Relaxed structures from a DFT study of S on C's site at the Si core of the basal 30° Shockley partial in SiC (P63mc)

They can include metastable forms and reference structures, such as a clean host or a free molecule. Learned potentials proposed many of the starting structures, and made any amorphous part.

The defect in the perfect supercell (C447SSi448, charge +1, net moment 1 μB), relaxed in r2SCAN:
896
Lattice="18.6574 -20.1532 -1.5388 18.6574 20.1532 1.5388 0 0 12.3107" pbc="T T T"
Si 17.757 -17.615 0.001
C 17.766 -15.731 0.002
Si 15.986 -15.107 0
Si 21.325 -15.106 -0.001
C 15.991 -13.222 0
C 21.324 -13.223 0.001
Si 14.213 -12.592 0
Si 19.545 -12.591 -0.001
Si 24.879 -12.592 0
C 14.215 -10.699 0
C 19.546 -10.699 0
C 24.877 -10.7 0
Si 10.662 -10.078 0
Si 15.992 -10.075 0
Si 21.323 -10.074 0
Si 26.654 -10.076 0
C 10.662 -8.189 0.001
C 15.992 -8.187 0
C 21.323 -8.187 0
C 26.653 -8.189 0
Si 7.112 -7.563 0
Si 12.44 -7.557 0
Si 17.769 -7.556 0
Si 23.099 -7.556 0
Si 28.429 -7.558 0
C 7.112 -5.666 0
C 12.44 -5.663 0.001
C 17.77 -5.662 0.001
C 23.099 -5.662 0
C 28.429 -5.664 0
Si 5.34 -5.049 -0.002
Si 10.665 -5.04 0.001
Si 15.993 -5.038 0.001
Si 21.323 -5.038 0.001
Si 26.651 -5.039 0
Si 31.98 -5.042 -0.001
C 5.337 -3.155 0.001
C 10.665 -3.151 0.001
C 15.993 -3.15 0.001
C 21.323 -3.15 0.001
C 26.652 -3.151 0
C 31.982 -3.151 -0.001
Si 3.569 -2.535 -0.009
Si 8.892 -2.521 0
Si 14.218 -2.519 0.001
Si 19.546 -2.519 0.001
Si 24.874 -2.52 0
Si 30.202 -2.52 -0.001
C 3.588 -0.628 -0.014
C 8.891 -0.625 0
C 14.217 -0.625 0.001
C 19.546 -0.625 0.001
C 24.875 -0.625 0
C 30.203 -0.625 0
C 35.48 -0.647 -0.002
Si 10.67 -0.001 0
Si 15.995 -0.002 0.001
Si 21.322 -0.002 0.001
Si 26.65 -0.001 0
C 15.101 -15.736 1.539
C 20.434 -15.737 1.538
Si 18.654 -15.105 1.539
C 13.326 -13.225 1.539
C 18.658 -13.223 1.539
C 23.99 -13.223 1.54
Si 16.879 -12.59 1.539
Si 22.213 -12.591 1.54
C 11.55 -10.701 1.539
C 16.881 -10.698 1.539
C 22.212 -10.699 1.539
Si 13.327 -10.076 1.539
Si 18.658 -10.074 1.539
Si 23.989 -10.075 1.539
C 7.998 -8.191 1.539
C 13.327 -8.188 1.539
C 18.658 -8.187 1.539
C 23.988 -8.188 1.539
C 29.318 -8.19 1.539
Si 9.776 -7.56 1.539
Si 15.104 -7.556 1.539
Si 20.434 -7.555 1.539
Si 25.764 -7.557 1.539
C 9.776 -5.664 1.54
C 15.105 -5.662 1.54
C 20.434 -5.662 1.539
C 25.764 -5.663 1.539
C 31.094 -5.665 1.539
Si 8.002 -5.043 1.539
Si 13.329 -5.039 1.54
Si 18.658 -5.038 1.539
Si 23.987 -5.039 1.539
Si 29.315 -5.04 1.539
C 8.001 -3.153 1.54
C 13.329 -3.151 1.54
C 18.658 -3.15 1.54
C 23.987 -3.151 1.539
C 29.317 -3.152 1.538
Si 6.231 -2.524 1.539
Si 11.555 -2.52 1.54
Si 16.882 -2.519 1.54
Si 22.21 -2.519 1.539
Si 27.538 -2.52 1.539
Si 32.863 -2.521 1.538
S 0.864 -0.605 1.492
C 6.232 -0.625 1.54
C 11.554 -0.625 1.54
C 16.882 -0.625 1.54
C 22.21 -0.625 1.539
C 27.539 -0.625 1.539
C 32.865 -0.625 1.541
Si 8.014 0.001 1.54
Si 13.332 -0.001 1.54
Si 18.658 -0.001 1.54
Si 23.986 -0.001 1.539
Si 29.313 -0.001 1.538
Si 34.629 0.007 1.537
Si 2.923 0.091 1.54
C 2.69 1.916 1.542
C 8.003 1.889 1.54
C 13.329 1.887 1.54
C 18.658 1.887 1.54
C 23.987 1.887 1.539
C 29.315 1.888 1.539
C 34.647 1.89 1.537
Si 4.479 2.549 1.54
Si 9.782 2.521 1.54
Si 15.107 2.518 1.54
Si 20.434 2.517 1.539
Si 25.763 2.518 1.539
Si 31.089 2.52 1.538
C 4.45 4.428 1.54
C 9.776 4.414 1.54
C 15.105 4.412 1.54
C 20.435 4.412 1.539
C 25.765 4.413 1.539
C 31.094 4.414 1.539
Si 8.002 5.041 1.54
Si 13.329 5.036 1.54
Si 18.658 5.034 1.539
Si 23.988 5.035 1.539
Si 29.316 5.038 1.539
C 7.997 6.928 1.54
C 13.327 6.924 1.54
C 18.657 6.923 1.539
C 23.989 6.924 1.539
C 29.318 6.926 1.539
Si 11.55 7.556 1.54
Si 16.88 7.552 1.539
Si 22.212 7.552 1.539
Si 27.541 7.556 1.539
C 16.88 9.447 1.539
C 22.212 9.448 1.539
C 11.549 9.451 1.539
C 27.542 9.451 1.539
Si 13.325 10.072 1.539
Si 18.657 10.065 1.539
Si 23.99 10.069 1.538
C 13.325 11.962 1.539
C 18.657 11.957 1.538
C 23.991 11.959 1.538
Si 15.1 12.588 1.538
Si 20.436 12.577 1.537
C 15.102 14.486 1.538
C 20.435 14.476 1.537
Si 18.647 15.066 1.523
C 18.646 16.966 1.521
Si 16.862 17.619 1.536
C 18.648 -18.238 1.557
Si 20.442 -17.621 1.551
Si 17.75 -17.604 3.103
C 17.765 -15.724 3.082
Si 15.984 -15.105 3.079
Si 21.325 -15.109 3.08
C 15.99 -13.221 3.078
C 21.323 -13.225 3.078
Si 14.212 -12.592 3.078
Si 19.546 -12.59 3.078
Si 24.879 -12.592 3.079
C 14.215 -10.699 3.078
C 19.546 -10.698 3.078
C 24.877 -10.7 3.078
Si 10.662 -10.078 3.078
Si 15.992 -10.074 3.078
Si 21.323 -10.074 3.078
Si 26.654 -10.076 3.078
C 10.663 -8.189 3.078
C 15.992 -8.187 3.078
C 21.323 -8.187 3.078
C 26.653 -8.189 3.078
Si 7.112 -7.563 3.079
Si 12.44 -7.557 3.078
Si 17.769 -7.555 3.078
Si 23.099 -7.556 3.078
Si 28.429 -7.558 3.078
C 7.112 -5.666 3.079
C 12.44 -5.663 3.078
C 17.77 -5.662 3.078
C 23.099 -5.662 3.078
C 28.429 -5.664 3.078
Si 5.339 -5.048 3.08
Si 10.665 -5.04 3.079
Si 15.994 -5.038 3.078
Si 21.323 -5.038 3.078
Si 26.651 -5.039 3.078
Si 31.979 -5.043 3.078
C 5.336 -3.154 3.078
C 10.665 -3.151 3.079
C 15.994 -3.15 3.079
C 21.323 -3.15 3.078
C 26.652 -3.151 3.078
C 31.981 -3.153 3.078
Si 3.568 -2.533 3.085
Si 8.892 -2.521 3.079
Si 14.218 -2.519 3.079
Si 19.546 -2.519 3.078
Si 24.874 -2.52 3.078
Si 30.201 -2.521 3.078
C 3.587 -0.627 3.096
C 8.892 -0.625 3.08
C 14.217 -0.625 3.079
C 19.546 -0.625 3.078
C 24.874 -0.625 3.078
C 30.201 -0.626 3.078
C 35.508 -0.628 3.094
Si 5.377 0.005 3.094
Si 10.67 -0.001 3.079
Si 15.995 -0.001 3.079
Si 21.322 -0.001 3.078
Si 26.649 -0.001 3.077
Si 31.971 0.001 3.077
C 5.343 1.892 3.082
C 10.666 1.888 3.079
C 15.994 1.887 3.079
C 21.322 1.887 3.078
C 26.651 1.887 3.078
C 31.98 1.888 3.078
Si 7.124 2.525 3.081
Si 12.444 2.519 3.079
Si 17.77 2.517 3.079
Si 23.099 2.517 3.078
Si 28.426 2.519 3.077
Si 33.751 2.525 3.078
C 7.112 4.417 3.079
C 12.44 4.413 3.079
C 17.77 4.412 3.078
C 23.1 4.412 3.078
C 28.429 4.413 3.078
Si 5.338 5.047 3.082
Si 10.665 5.038 3.079
Si 15.993 5.035 3.079
Si 21.323 5.034 3.078
Si 26.652 5.036 3.078
Si 31.979 5.04 3.077
C 10.662 6.926 3.078
C 15.992 6.924 3.078
C 21.323 6.924 3.078
C 26.653 6.925 3.078
Si 8.886 7.559 3.079
Si 14.215 7.554 3.078
Si 19.546 7.551 3.078
Si 24.877 7.554 3.078
Si 30.206 7.558 3.078
C 14.214 9.449 3.078
C 19.546 9.447 3.078
C 24.878 9.45 3.078
C 8.884 9.452 3.078
Si 10.661 10.075 3.078
Si 15.99 10.068 3.078
Si 21.324 10.066 3.078
Si 26.655 10.073 3.078
C 15.989 11.958 3.078
C 21.325 11.958 3.078
Si 12.436 12.593 3.078
Si 17.765 12.577 3.078
Si 23.107 12.58 3.078
C 17.765 14.476 3.078
C 23.112 14.477 3.078
Si 15.985 15.101 3.079
Si 21.341 15.066 3.077
C 15.988 16.996 3.08
C 21.343 16.971 3.078
Si 19.545 17.367 3.076
Si 37.187 0.09 3.295
C 18.654 -18.261 4.618
Si 20.433 -17.627 4.624
C 15.099 -15.735 4.616
C 20.433 -15.736 4.617
Si 18.656 -15.103 4.62
C 13.325 -13.225 4.617
C 18.658 -13.22 4.617
C 23.989 -13.226 4.617
Si 16.879 -12.589 4.617
Si 22.213 -12.592 4.617
C 11.55 -10.7 4.617
C 16.881 -10.697 4.617
C 22.212 -10.699 4.617
Si 13.327 -10.075 4.617
Si 18.658 -10.073 4.617
Si 23.988 -10.075 4.617
C 7.998 -8.19 4.617
C 13.327 -8.188 4.617
C 18.658 -8.186 4.617
C 23.988 -8.188 4.617
C 29.317 -8.19 4.617
Si 9.776 -7.559 4.617
Si 15.104 -7.556 4.617
Si 20.434 -7.555 4.617
Si 25.764 -7.557 4.617
C 9.775 -5.664 4.617
C 15.105 -5.662 4.617
C 20.434 -5.662 4.617
C 25.764 -5.663 4.617
C 31.093 -5.666 4.616
Si 8.001 -5.042 4.618
Si 13.329 -5.039 4.617
Si 18.658 -5.038 4.617
Si 23.987 -5.039 4.617
Si 29.315 -5.041 4.617
C 8 -3.152 4.617
C 13.329 -3.151 4.617
C 18.658 -3.15 4.617
C 23.987 -3.15 4.617
C 29.316 -3.152 4.616
Si 6.229 -2.523 4.621
Si 11.555 -2.52 4.618
Si 16.882 -2.519 4.617
Si 22.21 -2.519 4.617
Si 27.538 -2.52 4.617
Si 32.861 -2.524 4.618
C 0.89 -0.628 4.646
C 6.236 -0.627 4.627
C 11.554 -0.625 4.618
C 16.882 -0.625 4.617
C 22.21 -0.625 4.617
C 27.537 -0.625 4.616
C 32.855 -0.627 4.62
Si 2.675 0.01 4.63
Si 8.013 0 4.622
Si 13.332 -0.001 4.618
Si 18.659 -0.001 4.617
Si 23.986 -0.001 4.617
Si 29.311 -0.001 4.616
Si 34.612 0.005 4.641
C 2.669 1.89 4.62
C 8.004 1.888 4.619
C 13.329 1.887 4.618
C 18.658 1.887 4.617
C 23.987 1.887 4.617
C 29.315 1.888 4.616
C 34.641 1.892 4.62
Si 4.452 2.526 4.621
Si 9.782 2.52 4.619
Si 15.107 2.518 4.618
Si 20.435 2.517 4.617
Si 25.762 2.518 4.616
Si 31.089 2.521 4.616
C 4.444 4.416 4.617
C 9.776 4.414 4.618
C 15.105 4.412 4.617
C 20.435 4.412 4.617
C 25.764 4.413 4.617
C 31.093 4.415 4.616
Si 8.001 5.04 4.619
Si 13.329 5.036 4.617
Si 18.658 5.034 4.617
Si 23.988 5.035 4.617
Si 29.315 5.038 4.616
C 7.997 6.927 4.617
C 13.327 6.924 4.617
C 18.658 6.923 4.617
C 23.988 6.924 4.617
C 29.318 6.926 4.617
Si 11.55 7.556 4.617
Si 16.88 7.552 4.617
Si 22.212 7.552 4.617
Si 27.541 7.556 4.617
C 16.88 9.447 4.617
C 22.212 9.448 4.617
C 11.549 9.451 4.617
C 27.542 9.451 4.617
Si 13.325 10.072 4.617
Si 18.657 10.066 4.617
Si 23.99 10.069 4.618
C 13.325 11.961 4.617
C 18.657 11.957 4.618
C 23.991 11.96 4.618
Si 15.1 12.587 4.618
Si 20.436 12.578 4.619
C 15.101 14.484 4.618
C 20.435 14.478 4.618
Si 18.647 15.066 4.631
C 18.646 16.97 4.633
Si 16.863 17.618 4.621
Si 17.764 -17.619 6.154
C 17.765 -15.73 6.153
Si 15.987 -15.106 6.154
Si 21.325 -15.109 6.157
C 15.991 -13.221 6.155
C 21.324 -13.224 6.155
Si 14.213 -12.592 6.155
Si 19.547 -12.589 6.156
Si 24.878 -12.593 6.156
C 14.215 -10.699 6.156
C 19.547 -10.697 6.155
C 24.877 -10.7 6.156
Si 10.662 -10.078 6.156
Si 15.992 -10.074 6.156
Si 21.323 -10.074 6.155
Si 26.653 -10.077 6.156
C 10.662 -8.189 6.156
C 15.993 -8.187 6.156
C 21.323 -8.187 6.156
C 26.653 -8.189 6.156
Si 7.11 -7.561 6.156
Si 12.44 -7.557 6.156
Si 17.769 -7.555 6.156
Si 23.099 -7.556 6.156
Si 28.428 -7.559 6.156
C 7.109 -5.664 6.156
C 12.44 -5.663 6.156
C 17.77 -5.662 6.156
C 23.099 -5.662 6.156
C 28.429 -5.664 6.155
Si 5.334 -5.043 6.157
Si 10.665 -5.04 6.156
Si 15.994 -5.038 6.156
Si 21.323 -5.038 6.156
Si 26.651 -5.039 6.156
Si 31.978 -5.044 6.156
C 5.332 -3.152 6.156
C 10.665 -3.151 6.156
C 15.994 -3.15 6.156
C 21.323 -3.15 6.156
C 26.651 -3.151 6.155
C 31.979 -3.154 6.156
Si 3.559 -2.521 6.16
Si 8.891 -2.521 6.157
Si 14.218 -2.519 6.156
Si 19.546 -2.519 6.156
Si 24.874 -2.52 6.156
Si 30.2 -2.521 6.156
C 3.557 -0.625 6.157
C 8.893 -0.626 6.159
C 14.218 -0.625 6.156
C 19.546 -0.625 6.156
C 24.873 -0.625 6.155
C 30.197 -0.626 6.156
C 35.531 -0.626 6.157
Si 5.339 0.001 6.16
Si 10.67 -0.001 6.157
Si 15.995 -0.002 6.156
Si 21.322 -0.002 6.156
Si 26.648 -0.001 6.155
Si 31.967 0.001 6.16
Si 37.304 0.005 6.191
C 5.336 1.888 6.156
C 10.666 1.887 6.157
C 15.994 1.887 6.156
C 21.323 1.887 6.156
C 26.65 1.887 6.155
C 31.977 1.889 6.155
Si 7.115 2.521 6.157
Si 12.443 2.519 6.157
Si 17.77 2.517 6.156
Si 23.099 2.517 6.156
Si 28.425 2.519 6.155
Si 33.748 2.526 6.16
C 7.11 4.414 6.156
C 12.44 4.413 6.156
C 17.77 4.412 6.156
C 23.1 4.412 6.156
C 28.428 4.414 6.155
Si 5.334 5.041 6.157
Si 10.665 5.038 6.157
Si 15.993 5.035 6.156
Si 21.323 5.034 6.156
Si 26.652 5.036 6.155
Si 31.978 5.041 6.155
C 10.662 6.926 6.156
C 15.992 6.924 6.156
C 21.323 6.924 6.156
C 26.653 6.925 6.156
Si 8.886 7.558 6.156
Si 14.215 7.554 6.156
Si 19.546 7.552 6.156
Si 24.877 7.554 6.156
Si 30.205 7.558 6.156
C 14.214 9.449 6.156
C 19.547 9.448 6.156
C 24.878 9.45 6.156
C 8.884 9.452 6.156
Si 10.661 10.075 6.156
Si 15.99 10.068 6.156
Si 21.324 10.068 6.157
Si 26.655 10.073 6.156
C 15.989 11.957 6.156
C 21.324 11.959 6.157
Si 12.435 12.592 6.156
Si 17.765 12.579 6.16
Si 23.102 12.589 6.156
C 17.762 14.475 6.165
C 23.101 14.488 6.155
Si 15.983 15.103 6.159
Si 21.325 15.104 6.158
C 15.988 16.997 6.158
C 21.323 17.004 6.155
Si 19.546 17.62 6.168
C 18.663 -18.247 7.675
Si 20.433 -17.623 7.686
C 15.099 -15.732 7.69
C 20.435 -15.733 7.695
Si 18.654 -15.107 7.694
C 13.325 -13.224 7.694
C 18.658 -13.221 7.693
C 23.989 -13.226 7.694
Si 16.879 -12.59 7.694
Si 22.213 -12.591 7.694
C 11.55 -10.7 7.694
C 16.881 -10.698 7.694
C 22.212 -10.699 7.694
Si 13.326 -10.075 7.695
Si 18.657 -10.073 7.694
Si 23.988 -10.075 7.694
C 7.997 -8.19 7.694
C 13.327 -8.188 7.695
C 18.658 -8.187 7.695
C 23.988 -8.188 7.695
C 29.317 -8.19 7.695
Si 9.775 -7.559 7.695
Si 15.105 -7.556 7.695
Si 20.434 -7.556 7.695
Si 25.764 -7.557 7.695
C 9.775 -5.664 7.695
C 15.105 -5.662 7.695
C 20.435 -5.662 7.695
C 25.764 -5.663 7.695
C 31.092 -5.666 7.694
Si 8 -5.042 7.695
Si 13.329 -5.039 7.695
Si 18.658 -5.038 7.695
Si 23.987 -5.039 7.695
Si 29.315 -5.041 7.694
C 7.999 -3.152 7.695
C 13.329 -3.151 7.695
C 18.658 -3.15 7.695
C 23.987 -3.15 7.695
C 29.315 -3.152 7.694
Si 6.226 -2.521 7.695
Si 11.555 -2.52 7.695
Si 16.882 -2.519 7.695
Si 22.21 -2.519 7.695
Si 27.537 -2.52 7.694
Si 32.865 -2.522 7.694
C 0.886 -0.624 7.699
C 6.225 -0.626 7.694
C 11.555 -0.625 7.695
C 16.882 -0.625 7.695
C 22.21 -0.625 7.695
C 27.535 -0.626 7.694
C 32.862 -0.626 7.691
Si 2.664 0.002 7.698
Si 8.005 0 7.695
Si 13.332 -0.001 7.695
Si 18.659 -0.001 7.695
Si 23.986 -0.002 7.695
Si 29.308 -0.001 7.694
Si 34.633 0.001 7.693
C 2.67 1.888 7.694
C 8 1.887 7.695
C 13.33 1.887 7.695
C 18.658 1.887 7.695
C 23.987 1.887 7.694
C 29.312 1.888 7.693
C 34.644 1.891 7.694
Si 4.447 2.522 7.695
Si 9.779 2.519 7.695
Si 15.107 2.518 7.695
Si 20.435 2.517 7.695
Si 25.763 2.518 7.694
Si 31.085 2.521 7.693
C 4.444 4.415 7.694
C 9.775 4.413 7.695
C 15.105 4.412 7.695
C 20.435 4.412 7.695
C 25.764 4.413 7.694
C 31.092 4.415 7.693
Si 8 5.039 7.695
Si 13.329 5.036 7.695
Si 18.658 5.034 7.695
Si 23.988 5.035 7.695
Si 29.315 5.038 7.694
C 7.997 6.927 7.695
C 13.327 6.924 7.695
C 18.658 6.923 7.695
C 23.988 6.924 7.695
C 29.318 6.927 7.694
Si 11.551 7.556 7.695
Si 16.881 7.552 7.695
Si 22.212 7.553 7.695
Si 27.541 7.556 7.694
C 16.881 9.448 7.695
C 22.212 9.449 7.695
C 11.549 9.45 7.695
C 27.542 9.451 7.695
Si 13.325 10.072 7.695
Si 18.658 10.067 7.695
Si 23.99 10.071 7.695
C 13.324 11.961 7.695
C 18.658 11.958 7.696
C 23.989 11.963 7.695
Si 15.1 12.588 7.695
Si 20.434 12.588 7.695
C 15.099 14.484 7.694
C 20.434 14.487 7.694
Si 18.655 15.104 7.699
C 18.653 16.997 7.696
Si 16.873 17.629 7.698
Si 17.75 -17.636 9.208
C 17.762 -15.732 9.225
Si 15.988 -15.108 9.23
Si 21.326 -15.106 9.231
C 15.99 -13.222 9.232
C 21.324 -13.222 9.233
Si 14.213 -12.592 9.233
Si 19.546 -12.591 9.232
Si 24.879 -12.592 9.232
C 14.215 -10.699 9.233
C 19.546 -10.698 9.233
C 24.877 -10.7 9.233
Si 10.662 -10.078 9.233
Si 15.992 -10.075 9.233
Si 21.323 -10.074 9.233
Si 26.654 -10.076 9.233
C 10.662 -8.189 9.233
C 15.992 -8.187 9.233
C 21.323 -8.187 9.233
C 26.653 -8.189 9.233
Si 7.11 -7.561 9.233
Si 12.44 -7.557 9.233
Si 17.769 -7.556 9.233
Si 23.099 -7.556 9.233
Si 28.429 -7.559 9.233
C 7.11 -5.665 9.233
C 12.44 -5.663 9.234
C 17.77 -5.662 9.234
C 23.099 -5.662 9.233
C 28.429 -5.664 9.233
Si 5.335 -5.044 9.232
Si 10.665 -5.04 9.233
Si 15.994 -5.038 9.234
Si 21.323 -5.038 9.233
Si 26.651 -5.039 9.233
Si 31.979 -5.042 9.232
C 5.334 -3.153 9.233
C 10.665 -3.151 9.234
C 15.994 -3.15 9.234
C 21.323 -3.15 9.234
C 26.651 -3.151 9.233
C 31.98 -3.153 9.232
Si 3.56 -2.522 9.23
Si 8.891 -2.521 9.233
Si 14.218 -2.52 9.234
Si 19.546 -2.519 9.234
Si 24.874 -2.52 9.233
Si 30.201 -2.52 9.232
C 3.561 -0.626 9.232
C 8.892 -0.626 9.232
C 14.218 -0.625 9.234
C 19.546 -0.625 9.234
C 24.874 -0.625 9.233
C 30.197 -0.626 9.23
C 35.523 -0.637 9.215
Si 5.34 0.002 9.229
Si 10.67 -0.001 9.233
Si 15.995 -0.002 9.234
Si 21.322 -0.002 9.234
Si 26.649 -0.001 9.233
Si 31.97 0 9.23
Si 37.288 0.02 9.231
C 5.335 1.888 9.233
C 10.666 1.887 9.233
C 15.994 1.887 9.234
C 21.323 1.887 9.234
C 26.651 1.887 9.233
C 31.974 1.889 9.229
Si 7.114 2.521 9.233
Si 12.443 2.519 9.234
Si 17.77 2.517 9.234
Si 23.099 2.517 9.233
Si 28.425 2.519 9.233
Si 33.744 2.53 9.23
C 7.11 4.414 9.233
C 12.44 4.413 9.234
C 17.77 4.412 9.234
C 23.1 4.412 9.233
C 28.429 4.414 9.233
Si 5.334 5.041 9.232
Si 10.665 5.038 9.233
Si 15.993 5.035 9.234
Si 21.323 5.034 9.233
Si 26.652 5.036 9.233
Si 31.979 5.042 9.232
C 10.662 6.926 9.233
C 15.992 6.924 9.234
C 21.323 6.923 9.233
C 26.653 6.925 9.233
Si 8.886 7.558 9.233
Si 14.215 7.554 9.234
Si 19.547 7.552 9.233
Si 24.877 7.555 9.233
Si 30.205 7.559 9.233
C 14.214 9.449 9.233
C 19.547 9.447 9.233
C 8.884 9.452 9.233
C 24.878 9.45 9.233
Si 10.661 10.075 9.233
Si 15.991 10.07 9.233
Si 21.324 10.069 9.233
Si 26.655 10.073 9.233
C 15.991 11.96 9.233
C 21.324 11.961 9.233
Si 12.435 12.592 9.233
Si 17.767 12.586 9.233
Si 23.101 12.591 9.233
C 17.766 14.483 9.232
C 23.1 14.488 9.233
Si 15.986 15.105 9.232
Si 21.324 15.109 9.234
C 15.986 16.994 9.23
C 21.322 17.002 9.233
Si 19.544 17.634 9.235
C 0.918 -0.648 10.729
Si 34.638 0.017 10.746
C 18.66 -18.202 10.776
Si 20.441 -17.615 10.765
C 15.102 -15.733 10.773
C 20.438 -15.732 10.771
Si 18.653 -15.112 10.765
C 13.325 -13.225 10.772
C 18.657 -13.225 10.771
C 23.99 -13.223 10.771
Si 16.879 -12.591 10.771
Si 22.213 -12.59 10.771
C 11.55 -10.701 10.772
C 16.881 -10.699 10.772
C 22.212 -10.699 10.772
Si 13.327 -10.076 10.772
Si 18.657 -10.074 10.772
Si 23.988 -10.075 10.772
C 7.998 -8.19 10.772
C 13.327 -8.188 10.772
C 18.658 -8.187 10.772
C 23.988 -8.188 10.772
C 29.318 -8.19 10.772
Si 9.776 -7.559 10.772
Si 15.104 -7.556 10.772
Si 20.434 -7.556 10.772
Si 25.764 -7.557 10.772
C 9.776 -5.664 10.772
C 15.105 -5.662 10.773
C 20.434 -5.662 10.772
C 25.764 -5.663 10.772
C 31.094 -5.665 10.772
Si 8.002 -5.043 10.771
Si 13.329 -5.039 10.773
Si 18.658 -5.038 10.772
Si 23.987 -5.039 10.772
Si 29.316 -5.04 10.772
C 8.001 -3.153 10.772
C 13.329 -3.151 10.773
C 18.658 -3.15 10.773
C 23.987 -3.151 10.772
C 29.317 -3.152 10.772
Si 6.229 -2.524 10.769
Si 11.554 -2.52 10.772
Si 16.882 -2.519 10.773
Si 22.21 -2.519 10.772
Si 27.538 -2.52 10.772
Si 32.865 -2.516 10.768
C 6.235 -0.627 10.764
C 11.554 -0.625 10.772
C 16.882 -0.625 10.773
C 22.21 -0.625 10.773
C 27.538 -0.625 10.772
C 32.859 -0.623 10.762
Si 2.675 0.007 10.76
Si 8.012 0 10.769
Si 13.332 -0.001 10.773
Si 18.659 -0.001 10.773
Si 23.986 -0.001 10.772
Si 29.313 -0.001 10.771
C 2.667 1.89 10.771
C 8.003 1.888 10.771
C 13.329 1.887 10.773
C 18.658 1.887 10.773
C 23.987 1.887 10.772
C 29.315 1.888 10.771
C 34.624 1.904 10.766
Si 4.45 2.525 10.769
Si 9.781 2.52 10.772
Si 15.107 2.518 10.773
Si 20.435 2.517 10.773
Si 25.763 2.518 10.772
Si 31.09 2.52 10.77
C 4.445 4.416 10.773
C 9.776 4.414 10.772
C 15.105 4.412 10.773
C 20.435 4.412 10.772
C 25.764 4.413 10.772
C 31.094 4.415 10.771
Si 8.001 5.04 10.771
Si 13.329 5.036 10.773
Si 18.658 5.034 10.773
Si 23.988 5.035 10.772
Si 29.316 5.038 10.772
C 7.997 6.927 10.772
C 13.327 6.924 10.772
C 18.658 6.923 10.772
C 23.988 6.924 10.772
C 29.318 6.926 10.772
Si 11.55 7.556 10.772
Si 16.881 7.553 10.772
Si 22.212 7.553 10.772
Si 27.541 7.556 10.772
C 16.88 9.448 10.772
C 22.212 9.449 10.771
C 11.549 9.451 10.772
C 27.543 9.451 10.772
Si 13.325 10.072 10.772
Si 18.658 10.067 10.771
Si 23.99 10.071 10.772
C 13.325 11.961 10.772
C 18.658 11.957 10.77
C 23.99 11.962 10.771
Si 15.1 12.588 10.771
Si 20.434 12.587 10.771
C 15.099 14.484 10.77
C 20.434 14.486 10.771
Si 18.655 15.104 10.768
C 18.653 16.994 10.771
Si 16.872 17.628 10.766
Si 37.076 0.175 11.902
Si 5.376 0.005 12.298
Si 31.977 0.001 12.305
C 5.342 1.891 12.309
C 10.666 1.888 12.311
C 15.993 1.887 12.312
C 21.323 1.887 12.311
C 26.651 1.887 12.311
C 31.978 1.888 12.311
Si 7.122 2.525 12.309
Si 12.443 2.519 12.311
Si 17.77 2.517 12.311
Si 23.099 2.517 12.311
Si 28.426 2.519 12.31
Si 33.748 2.529 12.304
C 7.112 4.417 12.311
C 12.44 4.413 12.311
C 17.77 4.412 12.311
C 23.1 4.412 12.311
C 28.429 4.413 12.311
Si 5.338 5.047 12.307
Si 10.665 5.038 12.311
Si 15.993 5.035 12.311
Si 21.323 5.034 12.311
Si 26.652 5.036 12.311
Si 31.98 5.041 12.31
C 10.662 6.926 12.311
C 15.992 6.924 12.311
C 21.323 6.924 12.311
C 26.654 6.925 12.311
Si 8.886 7.559 12.311
Si 14.215 7.554 12.311
Si 19.546 7.551 12.311
Si 24.877 7.554 12.311
Si 30.206 7.558 12.311
C 14.214 9.449 12.311
C 19.547 9.447 12.311
C 24.878 9.449 12.31
C 8.884 9.452 12.311
Si 10.661 10.075 12.311
Si 15.99 10.068 12.311
Si 21.324 10.067 12.31
Si 26.655 10.073 12.311
C 15.989 11.958 12.31
C 21.325 11.958 12.309
Si 12.436 12.593 12.311
Si 17.765 12.579 12.306
Si 23.103 12.587 12.31
C 17.762 14.474 12.301
C 23.103 14.485 12.311
Si 15.984 15.105 12.307
Si 21.328 15.101 12.308
C 15.988 16.995 12.307
C 21.327 16.996 12.311
Si 19.552 17.618 12.298
